Relaxed structures from a DFT study of interstitial H at the coincidence interface of Al-terminated θ-CuAl2(001) with two sheets of graphene

They can include metastable forms and reference structures, such as a clean host or a free molecule. Learned potentials proposed many of the starting structures, and made any amorphous part.

A periodic cell (Al60C80Cu30H), relaxed in r2SCAN+rVV10 with the first 58 atoms held:
171
Lattice="5.9905 5.9905 0 -11.981 5.9905 0 -0.4196 -0.4196 19.7198" pbc="T T T"
C -1.664 1.918 14.944
C -3.055 2.309 14.935
C 0.729 2.502 14.941
C -0.66 2.914 14.92
C -5.859 3.106 14.927
C -7.25 3.51 14.918
C -1.061 4.307 14.917
C -2.451 4.716 14.936
C -7.655 4.902 14.927
C -9.041 5.315 14.938
C -0.06 5.302 14.94
C -5.254 5.507 14.93
C 3.722 5.499 14.941
C 2.335 5.91 14.925
C -2.864 6.102 14.932
C -4.254 6.506 14.918
C -9.45 6.704 14.92
C -10.842 7.105 14.925
C 1.934 7.302 14.92
C -8.452 7.706 14.935
C 0.545 7.71 14.938
C -4.659 7.897 14.932
C -6.044 8.309 14.936
C -2.257 8.504 14.942
C -8.843 9.097 14.944
C -6.454 9.7 14.917
C -7.846 10.1 14.92
C -5.459 10.701 14.94
C -1.261 0.516 14.996
C 1.737 3.51 14.996
C -3.456 3.708 14.985
C -4.858 4.113 14.963
C 1.332 4.911 14.953
C -6.648 5.902 14.963
C -11.84 6.102 14.953
C -0.46 6.701 14.998
C -1.862 7.109 14.981
C -7.053 7.305 14.985
C -3.652 8.898 14.981
C -4.059 10.301 14.998
Cu -1.098 0.675 17.244
Cu 1.895 3.673 17.244
Cu -3.961 3.789 17.232
Cu -6.971 6.799 17.232
Cu -0.973 6.787 17.231
Cu -3.974 9.788 17.231
Al -3.086 1.701 18.49
Al -6.033 2.825 18.484
Al -0.11 2.755 18.494
Al -7.935 4.728 18.484
Al -1.942 4.727 18.487
Al 3.975 4.66 18.494
Al -10.982 5.792 18.486
Al -4.933 5.828 18.483
Al 1.022 5.769 18.486
Al -9.06 7.675 18.49
Al -3.03 7.73 18.478
Al -6.034 8.819 18.487
Al 1.431 2.109 1.113
Al -1.548 3.213 1.099
Al -5.631 5.133 1.077
Al 0.342 5.112 1.105
Al -8.631 6.233 1.089
Al -2.641 6.231 1.09
Al 3.328 6.201 1.112
Al -4.531 8.122 1.089
Al 1.462 8.122 1.09
Al -7.546 9.212 1.098
Al -1.53 9.229 1.096
Al -5.652 11.105 1.104
Cu -0.613 1.169 2.3
Cu -3.59 4.178 2.276
Cu 2.387 4.16 2.301
Cu -6.584 7.172 2.275
Cu -0.586 7.167 2.26
Cu -3.594 10.177 2.26
Al -2.625 8.139 3.443
Al -2.633 2.141 3.474
Al -5.63 3.213 3.45
Al 0.363 3.195 3.498
Al -7.547 5.134 3.452
Al -1.556 5.136 3.454
Al 4.412 5.137 3.498
Al -10.555 6.211 3.471
Al -4.551 6.211 3.459
Al 1.439 6.199 3.472
Al -8.623 8.132 3.473
Al -5.627 9.207 3.451
Cu -0.598 7.163 4.644
Cu -3.602 10.166 4.644
Cu -0.607 1.175 4.705
Cu -3.602 4.177 4.659
Cu 2.391 4.167 4.705
Cu -6.586 7.165 4.657
Al -4.545 2.116 5.809
Al -1.551 3.229 5.841
Al 0.338 5.125 5.837
Al -8.648 6.22 5.808
Al -2.661 6.229 5.808
Al -4.533 8.105 5.807
Al -7.535 9.213 5.84
Al -1.552 9.209 5.803
Al -5.643 11.107 5.837
Al 1.435 2.13 5.88
Al -5.641 5.128 5.866
Al 3.345 6.207 5.879
Cu -3.604 4.172 7.076
Cu -6.592 7.165 7.074
Cu -0.607 7.173 7.082
Cu -3.591 10.159 7.081
Cu -0.605 1.18 7.175
Cu 2.395 4.169 7.174
Al -2.71 8.058 8.037
Al -2.712 2.119 8.092
Al -5.681 3.242 8.07
Al 0.248 3.325 8.085
Al 4.537 5.029 8.088
Al -7.524 5.093 8.073
Al -1.599 5.166 8.109
Al -10.49 6.217 8.098
Al 1.445 6.261 8.098
Al -8.646 8.057 8.094
Al -5.603 9.172 8.106
Al -4.581 6.181 8.222
H -5.177 5.617 9.57
C -1.144 0.68 11.639
C -2.536 1.083 11.64
C 1.251 1.28 11.634
C -0.141 1.683 11.636
C 2.254 2.283 11.638
C -2.941 2.477 11.646
C -0.546 3.076 11.64
C -1.938 3.48 11.649
C 1.851 3.675 11.638
C 0.458 4.08 11.638
C 4.247 4.274 11.638
C 2.854 4.678 11.636
C 5.251 5.278 11.637
C -8.931 5.472 11.644
C 0.054 5.473 11.638
C -10.325 5.877 11.631
C -1.339 5.878 11.648
C 2.451 6.071 11.636
C 1.058 6.476 11.632
C -8.333 7.869 11.644
C 0.652 7.869 11.644
C -7.33 8.872 11.647
C -4.933 9.471 11.647
C -5.337 10.864 11.636
C -4.335 2.883 11.659
C -7.133 3.676 11.668
C -8.527 4.079 11.654
C -4.738 4.275 11.696
C -6.131 4.678 11.696
C -2.344 4.874 11.662
C -3.735 5.278 11.698
C -6.535 6.072 11.694
C -7.927 6.475 11.658
C -4.139 6.671 11.7
C -5.532 7.075 11.696
C -1.743 7.27 11.658
C -3.137 7.673 11.672
C -0.74 8.273 11.654
C -5.936 8.466 11.66
C -3.54 9.067 11.658
Cu -1.042 0.731 19.62
Cu 1.95 3.729 19.621
Cu -3.996 3.765 19.601
Cu -6.996 6.765 19.6
Cu -1.004 6.762 19.596
Cu -3.998 9.757 19.596

A periodic cell (Al60C80Cu30H), relaxed in r2SCAN+rVV10 with the first 58 atoms held:
171
Lattice="5.9905 5.9905 0 -11.981 5.9905 0 -0.4196 -0.4196 19.7198" pbc="T T T"
C -1.664 1.918 14.944
C -3.055 2.309 14.935
C 0.729 2.502 14.941
C -0.66 2.914 14.92
C -5.859 3.106 14.927
C -7.25 3.51 14.918
C -1.061 4.307 14.917
C -2.451 4.716 14.936
C -7.655 4.902 14.927
C -9.041 5.315 14.938
C -0.06 5.302 14.94
C -5.254 5.507 14.93
C 3.722 5.499 14.941
C 2.335 5.91 14.925
C -2.864 6.102 14.932
C -4.254 6.506 14.918
C -9.45 6.704 14.92
C -10.842 7.105 14.925
C 1.934 7.302 14.92
C -8.452 7.706 14.935
C 0.545 7.71 14.938
C -4.659 7.897 14.932
C -6.044 8.309 14.936
C -2.257 8.504 14.942
C -8.843 9.097 14.944
C -6.454 9.7 14.917
C -7.846 10.1 14.92
C -5.459 10.701 14.94
C -1.261 0.516 14.996
C 1.737 3.51 14.996
C -3.456 3.708 14.985
C -4.858 4.113 14.963
C 1.332 4.911 14.953
C -6.648 5.902 14.963
C -11.84 6.102 14.953
C -0.46 6.701 14.998
C -1.862 7.109 14.981
C -7.053 7.305 14.985
C -3.652 8.898 14.981
C -4.059 10.301 14.998
Cu -1.098 0.675 17.244
Cu 1.895 3.673 17.244
Cu -3.961 3.789 17.232
Cu -6.971 6.799 17.232
Cu -0.973 6.787 17.231
Cu -3.974 9.788 17.231
Al -3.086 1.701 18.49
Al -6.033 2.825 18.484
Al -0.11 2.755 18.494
Al -7.935 4.728 18.484
Al -1.942 4.727 18.487
Al 3.975 4.66 18.494
Al -10.982 5.792 18.486
Al -4.933 5.828 18.483
Al 1.022 5.769 18.486
Al -9.06 7.675 18.49
Al -3.03 7.73 18.478
Al -6.034 8.819 18.487
Al 1.435 2.114 1.113
Al -1.539 3.215 1.095
Al -5.635 5.13 1.077
Al 0.343 5.122 1.108
Al -8.634 6.23 1.089
Al -2.637 6.232 1.09
Al 3.332 6.206 1.113
Al -4.527 8.125 1.09
Al 1.46 8.119 1.091
Al -7.545 9.221 1.096
Al -1.532 9.227 1.095
Al -5.643 11.108 1.107
Cu -0.606 1.171 2.3
Cu -3.583 4.174 2.257
Cu 2.388 4.167 2.301
Cu -6.589 7.18 2.257
Cu -0.591 7.175 2.28
Cu -3.587 10.172 2.279
Al -7.541 5.142 3.45
Al -4.557 6.205 3.442
Al -2.628 2.138 3.47
Al -5.623 3.222 3.452
Al 0.367 3.199 3.499
Al -1.554 5.139 3.454
Al 4.417 5.141 3.499
Al -10.55 6.208 3.474
Al 1.435 6.203 3.476
Al -8.625 8.136 3.471
Al -2.631 8.133 3.462
Al -5.626 9.209 3.453
Cu -3.582 4.176 4.64
Cu -6.587 7.181 4.641
Cu -0.595 1.176 4.705
Cu 2.393 4.178 4.706
Cu -0.6 7.18 4.663
Cu -3.583 10.165 4.661
Al -4.529 2.132 5.809
Al -1.543 3.232 5.833
Al -5.635 5.131 5.797
Al 0.344 5.131 5.846
Al -8.632 6.236 5.808
Al -2.654 6.236 5.809
Al -4.525 8.112 5.81
Al -7.53 9.217 5.835
Al -5.637 11.109 5.843
Al 1.445 2.141 5.881
Al 3.356 6.217 5.881
Al -1.548 9.212 5.873
Cu -3.597 4.182 7.075
Cu -6.584 7.166 7.078
Cu -0.598 7.178 7.083
Cu -3.587 10.169 7.077
Cu -0.59 1.179 7.175
Cu 2.396 4.185 7.176
Al -4.487 6.274 8.039
Al -2.68 2.14 8.1
Al -5.652 3.262 8.074
Al 0.252 3.324 8.087
Al 4.543 5.026 8.087
Al -7.5 5.108 8.072
Al -1.59 5.17 8.108
Al -10.46 6.235 8.092
Al 1.465 6.293 8.093
Al -8.628 8.087 8.101
Al -5.593 9.172 8.108
Al -2.619 8.152 8.225
H -2.052 8.741 9.574
C -1.174 0.643 11.639
C -2.567 1.046 11.639
C 1.221 1.243 11.638
C -0.171 1.646 11.637
C 2.224 2.245 11.638
C -2.972 2.439 11.635
C -4.365 2.844 11.648
C -0.576 3.039 11.637
C -1.968 3.443 11.636
C 1.821 3.638 11.639
C 0.428 4.042 11.641
C 4.217 4.237 11.635
C 2.824 4.641 11.637
C -2.373 4.836 11.645
C 5.221 5.24 11.639
C 0.024 5.435 11.65
C -10.355 5.839 11.644
C 2.421 6.033 11.639
C -7.958 6.437 11.648
C 1.027 6.438 11.646
C -8.363 7.831 11.634
C -5.967 8.429 11.644
C -7.36 8.834 11.635
C -5.368 10.827 11.648
C -7.165 3.638 11.702
C -8.558 4.042 11.698
C -4.769 4.237 11.658
C -6.163 4.64 11.675
C -3.766 5.24 11.654
C -8.961 5.433 11.661
C -1.369 5.841 11.66
C -6.566 6.034 11.658
C -4.169 6.634 11.666
C -5.563 7.037 11.654
C -1.773 7.232 11.697
C -3.166 7.636 11.697
C 0.621 7.832 11.662
C -0.77 8.235 11.699
C -3.57 9.029 11.697
C -4.962 9.433 11.659
Cu -1.041 0.731 19.62
Cu 1.95 3.73 19.621
Cu -3.996 3.765 19.592
Cu -6.995 6.765 19.592
Cu -1.004 6.762 19.605
Cu -3.999 9.756 19.605

A periodic cell (Al60C80Cu30H), relaxed in r2SCAN+rVV10 with the first 58 atoms held:
171
Lattice="5.9905 5.9905 0 -11.981 5.9905 0 -0.4196 -0.4196 19.7198" pbc="T T T"
C -1.664 1.918 14.944
C -3.055 2.309 14.935
C 0.729 2.502 14.941
C -0.66 2.914 14.92
C -5.859 3.106 14.927
C -7.25 3.51 14.918
C -1.061 4.307 14.917
C -2.451 4.716 14.936
C -7.655 4.902 14.927
C -9.041 5.315 14.938
C -0.06 5.302 14.94
C -5.254 5.507 14.93
C 3.722 5.499 14.941
C 2.335 5.91 14.925
C -2.864 6.102 14.932
C -4.254 6.506 14.918
C -9.45 6.704 14.92
C -10.842 7.105 14.925
C 1.934 7.302 14.92
C -8.452 7.706 14.935
C 0.545 7.71 14.938
C -4.659 7.897 14.932
C -6.044 8.309 14.936
C -2.257 8.504 14.942
C -8.843 9.097 14.944
C -6.454 9.7 14.917
C -7.846 10.1 14.92
C -5.459 10.701 14.94
C -1.261 0.516 14.996
C 1.737 3.51 14.996
C -3.456 3.708 14.985
C -4.858 4.113 14.963
C 1.332 4.911 14.953
C -6.648 5.902 14.963
C -11.84 6.102 14.953
C -0.46 6.701 14.998
C -1.862 7.109 14.981
C -7.053 7.305 14.985
C -3.652 8.898 14.981
C -4.059 10.301 14.998
Cu -1.098 0.675 17.244
Cu 1.895 3.673 17.244
Cu -3.961 3.789 17.232
Cu -6.971 6.799 17.232
Cu -0.973 6.787 17.231
Cu -3.974 9.788 17.231
Al -3.086 1.701 18.49
Al -6.033 2.825 18.484
Al -0.11 2.755 18.494
Al -7.935 4.728 18.484
Al -1.942 4.727 18.487
Al 3.975 4.66 18.494
Al -10.982 5.792 18.486
Al -4.933 5.828 18.483
Al 1.022 5.769 18.486
Al -9.06 7.675 18.49
Al -3.03 7.73 18.478
Al -6.034 8.819 18.487
Al 1.431 2.114 1.117
Al -1.544 3.213 1.094
Al -5.63 5.141 1.078
Al 0.341 5.118 1.114
Al -8.628 6.246 1.089
Al -2.636 6.233 1.093
Al 3.335 6.199 1.117
Al -4.528 8.126 1.092
Al 1.461 8.115 1.095
Al -7.547 9.22 1.103
Al -1.525 9.224 1.102
Al -5.649 11.111 1.099
Cu -0.609 1.17 2.296
Cu -3.588 4.178 2.267
Cu 2.387 4.164 2.312
Cu -6.58 7.184 2.278
Cu -0.591 7.163 2.294
Cu -3.585 10.186 2.253
Al -2.633 8.138 3.445
Al -2.634 2.127 3.459
Al -5.627 3.203 3.46
Al 0.369 3.197 3.51
Al -1.554 5.13 3.471
Al 4.419 5.132 3.5
Al -7.53 5.156 3.457
Al -10.543 6.229 3.453
Al -4.546 6.215 3.453
Al 1.429 6.188 3.5
Al -8.606 8.143 3.492
Al -5.615 9.211 3.459
Cu -3.593 4.174 4.633
Cu -3.58 10.196 4.622
Cu -0.598 1.17 4.699
Cu 2.404 4.166 4.73
Cu -6.563 7.176 4.682
Cu -0.614 7.159 4.693
Al -4.536 2.094 5.806
Al -1.541 3.232 5.812
Al -5.633 5.128 5.831
Al -8.621 6.256 5.811
Al -4.503 8.139 5.785
Al -1.529 9.236 5.776
Al -5.639 11.102 5.816
Al 1.434 2.149 5.909
Al 0.351 5.123 5.872
Al -2.64 6.205 5.87
Al 3.366 6.195 5.91
Al -7.517 9.196 5.864
Cu -3.632 4.141 7.018
Cu -3.576 10.217 7.033
Cu -6.52 7.148 7.144
Cu -0.626 7.143 7.147
Cu -0.598 1.17 7.165
Cu 2.402 4.17 7.229
Al -2.658 2.175 8.11
Al -5.674 3.232 8.064
Al 0.166 3.37 8.077
Al 4.633 4.953 8.078
Al -7.511 5.104 8.074
Al -10.5 6.225 8.096
Al -4.348 6.268 8.112
Al 1.5 6.311 8.106
Al -8.629 8.035 8.109
Al -2.609 8.275 8.076
Al -5.449 9.103 8.18
Al -1.742 5.192 8.279
H -2.987 5.79 9.307
C -1.259 0.484 11.636
C -0.256 1.487 11.638
C -3.056 2.279 11.644
C -4.449 2.684 11.642
C -7.249 3.478 11.644
C 1.736 3.479 11.637
C 0.343 3.882 11.647
C -6.247 4.481 11.649
C 2.74 4.482 11.63
C -9.046 5.275 11.625
C -0.061 5.275 11.65
C -10.44 5.68 11.622
C -6.65 5.874 11.639
C 2.336 5.874 11.63
C -8.043 6.278 11.625
C 0.942 6.279 11.631
C -5.647 6.877 11.642
C 3.339 6.877 11.637
C -10.845 7.074 11.629
C -8.448 7.672 11.623
C 0.538 7.672 11.635
C -9.841 8.077 11.631
C -0.855 8.076 11.644
C -6.052 8.27 11.629
C -7.444 8.675 11.624
C -3.654 8.869 11.644
C -5.048 9.275 11.63
C -2.651 9.873 11.637
C -7.849 10.068 11.627
C -5.453 10.668 11.63
C -6.845 11.072 11.63
C -0.66 2.879 11.65
C -2.053 3.284 11.659
C -4.854 4.077 11.656
C -2.457 4.675 11.678
C -3.85 5.079 11.674
C -1.453 5.679 11.666
C -4.254 6.473 11.662
C -1.858 7.072 11.659
C -3.251 7.477 11.66
Cu -1.041 0.732 19.615
Cu 1.949 3.73 19.626
Cu -3.997 3.765 19.601
Cu -6.995 6.769 19.598
Cu -1.004 6.761 19.611
Cu -3.995 9.759 19.595

A slab (Al60C80Cu30), relaxed in r2SCAN+rVV10 with the first 58 atoms held:
170
Lattice="5.9905 5.9905 0 -11.981 5.9905 0 0 0 29.23" pbc="T T F"
C -1.664 1.918 9.841
C -3.055 2.309 9.832
C 0.729 2.502 9.838
C -0.66 2.914 9.816
C -5.859 3.106 9.823
C -1.061 4.307 9.814
C -2.451 4.716 9.832
C -7.655 4.902 9.823
C 1.332 4.911 9.85
C -9.041 5.315 9.835
C -0.06 5.302 9.836
C -5.254 5.507 9.826
C 3.722 5.499 9.838
C 2.335 5.91 9.822
C -11.84 6.102 9.85
C -2.864 6.102 9.829
C -4.255 6.506 9.815
C -9.45 6.704 9.817
C -10.841 7.105 9.822
C 1.934 7.302 9.817
C -8.452 7.706 9.832
C 0.545 7.71 9.835
C -4.659 7.897 9.829
C -6.044 8.309 9.832
C -2.257 8.504 9.838
C -8.843 9.097 9.841
C -1.26 9.501 9.814
C -6.454 9.7 9.814
C -7.846 10.101 9.816
C -5.459 10.701 9.836
C 1.737 3.51 9.893
C -3.456 3.708 9.882
C -4.858 4.113 9.86
C -6.648 5.902 9.86
C 4.73 6.507 9.893
C -0.46 6.701 9.895
C -1.862 7.109 9.878
C -7.053 7.305 9.882
C -3.652 8.898 9.878
C -4.059 10.301 9.895
Cu -1.098 0.675 12.141
Cu 1.895 3.673 12.141
Cu -3.962 3.789 12.129
Cu -6.971 6.799 12.129
Cu -0.973 6.787 12.128
Cu -3.974 9.788 12.128
Al -3.086 1.701 13.387
Al -0.11 2.755 13.391
Al -7.935 4.728 13.38
Al -1.942 4.727 13.384
Al 3.975 4.66 13.391
Al -10.982 5.792 13.383
Al -4.933 5.828 13.38
Al 1.022 5.769 13.383
Al -9.06 7.675 13.387
Al -3.03 7.73 13.375
Al -6.034 8.819 13.384
Al -0.043 8.816 13.38
C -1.116 0.635 6.485
C -0.113 1.637 6.483
C -2.913 2.432 6.483
C -4.306 2.836 6.483
C -0.517 3.031 6.482
C -1.91 3.435 6.482
C -7.106 3.63 6.482
C 1.88 3.63 6.485
C 0.486 4.034 6.484
C -4.71 4.229 6.484
C -6.104 4.633 6.483
C 2.882 4.633 6.483
C -2.314 4.828 6.483
C -3.707 5.232 6.483
C -8.903 5.427 6.483
C 0.082 5.428 6.484
C -10.297 5.831 6.482
C -1.311 5.831 6.484
C -6.507 6.027 6.484
C 2.479 6.026 6.482
C -7.9 6.43 6.483
C 1.085 6.43 6.482
C -4.111 6.625 6.483
C -5.504 7.029 6.483
C 3.481 7.029 6.483
C -10.7 7.224 6.482
C -1.715 7.224 6.485
C -3.108 7.628 6.485
C -8.304 7.824 6.483
C 0.681 7.824 6.483
C -9.698 8.227 6.484
C -0.712 8.227 6.483
C -5.908 8.423 6.483
C -7.301 8.826 6.482
C -3.512 9.022 6.485
C -4.905 9.425 6.484
C -2.509 10.024 6.483
C -7.705 10.22 6.482
C -5.309 10.819 6.484
C -6.702 11.222 6.484
Cu -1.041 0.732 14.518
Cu 1.951 3.73 14.519
Cu -3.998 3.766 14.506
Cu -6.995 6.762 14.504
Cu -1.006 6.763 14.51
Cu -3.997 9.755 14.511
Al 1.016 1.689 15.718
Al -1.968 2.795 15.708
Al -6.047 4.715 15.697
Al -0.078 4.703 15.717
Al -9.046 5.807 15.71
Al -3.055 5.809 15.711
Al 2.909 5.786 15.718
Al -4.951 7.705 15.71
Al 1.036 7.705 15.711
Al -7.963 8.791 15.706
Al -1.953 8.804 15.715
Al -6.062 10.686 15.716
Cu -1.028 0.75 16.915
Cu 1.969 3.743 16.916
Cu -4.007 3.759 16.908
Cu -7.002 6.753 16.906
Cu -1.011 6.753 16.911
Cu -4.007 9.749 16.911
Al -3.048 1.724 18.094
Al -0.058 2.782 18.102
Al -7.97 4.723 18.095
Al -1.979 4.723 18.097
Al 4.002 4.713 18.101
Al -10.972 5.782 18.094
Al -4.976 5.785 18.088
Al 1.011 5.781 18.094
Al -9.035 7.712 18.092
Al -3.042 7.718 18.091
Al -6.037 8.78 18.094
Al -0.048 8.781 18.096
Cu -1.018 0.754 19.311
Cu -4.01 3.755 19.305
Cu 1.975 3.752 19.312
Cu -7.006 6.751 19.303
Cu -1.016 6.751 19.308
Cu -4.01 9.745 19.308
Al 1.03 1.705 20.478
Al -1.961 2.804 20.472
Al -6.062 4.702 20.467
Al -0.074 4.703 20.476
Al -9.054 5.803 20.472
Al -3.065 5.802 20.474
Al 2.925 5.801 20.479
Al -4.958 7.695 20.472
Al 1.032 7.697 20.474
Al -7.953 8.796 20.471
Al -1.961 8.797 20.476
Al -6.061 10.69 20.476
Cu -4.012 3.753 21.749
Cu -7.008 6.749 21.749
Cu -1.014 0.757 21.76
Cu 1.978 3.755 21.757
Cu -1.018 6.75 21.757
Cu -4.011 9.743 21.754
Al -3.09 1.685 22.72
Al -0.098 2.834 22.721
Al -7.929 4.68 22.72
Al -1.94 4.676 22.719
Al 4.057 4.671 22.721
Al -10.913 5.828 22.717
Al -4.939 5.817 22.719
Al 1.062 5.832 22.718
Al -9.079 7.676 22.72
Al -3.103 7.663 22.714
Al -6.083 8.817 22.721
Al -0.097 8.827 22.718

A slab (Al60C80Cu30H), relaxed in r2SCAN+rVV10 with the first 58 atoms held:
171
Lattice="5.9905 5.9905 0 -11.981 5.9905 0 0 0 29.23" pbc="T T F"
C -1.664 1.918 9.841
C -3.055 2.309 9.832
C 0.729 2.502 9.838
C -0.66 2.914 9.816
C -5.859 3.106 9.823
C -1.061 4.307 9.814
C -2.451 4.716 9.832
C -7.655 4.902 9.823
C 1.332 4.911 9.85
C -9.041 5.315 9.835
C -0.06 5.302 9.836
C -5.254 5.507 9.826
C 3.722 5.499 9.838
C 2.335 5.91 9.822
C -11.84 6.102 9.85
C -2.864 6.102 9.829
C -4.254 6.506 9.815
C -9.45 6.704 9.817
C -10.842 7.105 9.822
C 1.934 7.302 9.817
C -8.452 7.706 9.832
C 0.545 7.71 9.835
C -4.659 7.897 9.829
C -6.044 8.309 9.832
C -2.257 8.504 9.838
C -8.843 9.097 9.841
C -1.26 9.5 9.814
C -6.454 9.7 9.814
C -7.846 10.1 9.816
C -5.459 10.701 9.836
C 1.737 3.51 9.893
C -3.456 3.708 9.882
C -4.858 4.113 9.86
C -6.648 5.902 9.86
C 4.729 6.506 9.893
C -0.46 6.701 9.895
C -1.862 7.109 9.878
C -7.053 7.305 9.882
C -3.652 8.898 9.878
C -4.059 10.301 9.895
Cu -1.098 0.675 12.141
Cu 1.895 3.673 12.141
Cu -3.961 3.789 12.129
Cu -6.971 6.799 12.129
Cu -0.973 6.787 12.128
Cu -3.974 9.788 12.128
Al -3.086 1.701 13.387
Al -0.11 2.755 13.391
Al -7.935 4.728 13.38
Al -1.942 4.727 13.384
Al 3.975 4.66 13.391
Al -10.982 5.792 13.383
Al -4.933 5.828 13.38
Al 1.022 5.769 13.383
Al -9.06 7.675 13.387
Al -3.03 7.73 13.375
Al -6.034 8.819 13.384
Al -0.043 8.815 13.38
C 0.969 1.195 6.48
C -0.424 1.599 6.481
C 1.972 2.198 6.481
C -3.224 2.393 6.48
C -4.618 2.797 6.48
C -0.828 2.993 6.48
C -2.221 3.396 6.48
C 1.568 3.591 6.482
C 0.174 3.995 6.481
C -5.022 4.191 6.481
C 3.964 4.191 6.48
C -6.415 4.594 6.481
C 2.571 4.594 6.481
C -2.625 4.79 6.481
C -4.019 5.193 6.48
C 4.967 5.193 6.481
C -9.215 5.389 6.48
C -0.229 5.389 6.481
C -10.608 5.792 6.48
C -1.623 5.792 6.481
C -6.819 5.988 6.481
C 2.167 5.988 6.48
C -8.212 6.391 6.48
C 0.774 6.391 6.48
C -4.423 6.587 6.48
C 4.563 6.587 6.482
C -5.816 6.99 6.481
C 3.17 6.99 6.48
C -2.026 7.186 6.482
C -3.42 7.589 6.482
C -8.616 7.785 6.48
C 0.37 7.785 6.481
C -1.023 8.188 6.481
C -6.22 8.384 6.481
C -7.613 8.788 6.479
C -3.824 8.983 6.483
C -5.217 9.387 6.481
C -1.427 9.582 6.48
C -2.821 9.986 6.481
C -5.62 10.78 6.481
Cu -1.041 0.73 14.519
Cu 1.953 3.73 14.521
Cu -3.998 3.766 14.504
Cu -6.995 6.764 14.506
Cu -1.005 6.763 14.507
Cu -3.998 9.755 14.512
Al 1.016 1.688 15.716
Al -1.964 2.791 15.706
Al -6.051 4.72 15.695
Al -0.074 4.699 15.715
Al -9.046 5.808 15.708
Al -3.057 5.813 15.702
Al 2.912 5.784 15.722
Al -4.954 7.708 15.714
Al 1.039 7.702 15.702
Al -7.966 8.789 15.711
Al -1.957 8.808 15.713
Al -6.058 10.688 15.72
Cu -1.023 0.746 16.924
Cu 1.973 3.739 16.925
Cu -4.007 3.759 16.898
Cu -7.006 6.757 16.915
Cu -1.011 6.753 16.9
Cu -4.009 9.753 16.92
Al -3.047 1.719 18.084
Al -0.053 2.777 18.1
Al -7.974 4.728 18.093
Al -1.974 4.718 18.075
Al 3.997 4.717 18.104
Al -10.961 5.793 18.098
Al -4.977 5.791 18.079
Al 1.016 5.781 18.085
Al -9.045 7.701 18.097
Al -3.046 7.718 18.081
Al -6.031 8.777 18.098
Al -0.052 8.787 18.075
Cu -1.016 0.762 19.328
Cu 1.966 3.749 19.327
Cu -4.01 3.755 19.28
Cu -7.008 6.742 19.321
Cu -1.016 6.751 19.284
Cu -4 9.748 19.324
Al -3.065 5.804 20.438
Al 1.033 7.695 20.438
Al -7.938 8.812 20.417
Al -6.074 10.674 20.422
Al 1.023 1.711 20.51
Al -1.97 2.817 20.456
Al -6.051 4.69 20.452
Al -0.086 4.713 20.461
Al -9.046 5.797 20.505
Al 2.921 5.805 20.486
Al -4.954 7.692 20.48
Al -1.948 8.787 20.461
Cu -4.011 3.754 21.708
Cu -1.018 6.75 21.717
Cu -1.017 0.778 21.784
Cu 1.957 3.758 21.783
Cu -7.005 6.728 21.776
Cu -3.987 9.742 21.78
Al -10.98 5.765 22.645
Al -9.015 7.738 22.647
Al -3.108 1.704 22.706
Al -0.214 2.949 22.673
Al -7.807 4.561 22.671
Al 4.059 4.67 22.709
Al -4.919 5.801 22.706
Al 1.042 5.849 22.706
Al -3.082 7.649 22.703
Al -6.083 8.821 22.71
Al -2.042 4.777 22.755
Al 0.009 8.721 22.756
H -9.996 6.751 23.726
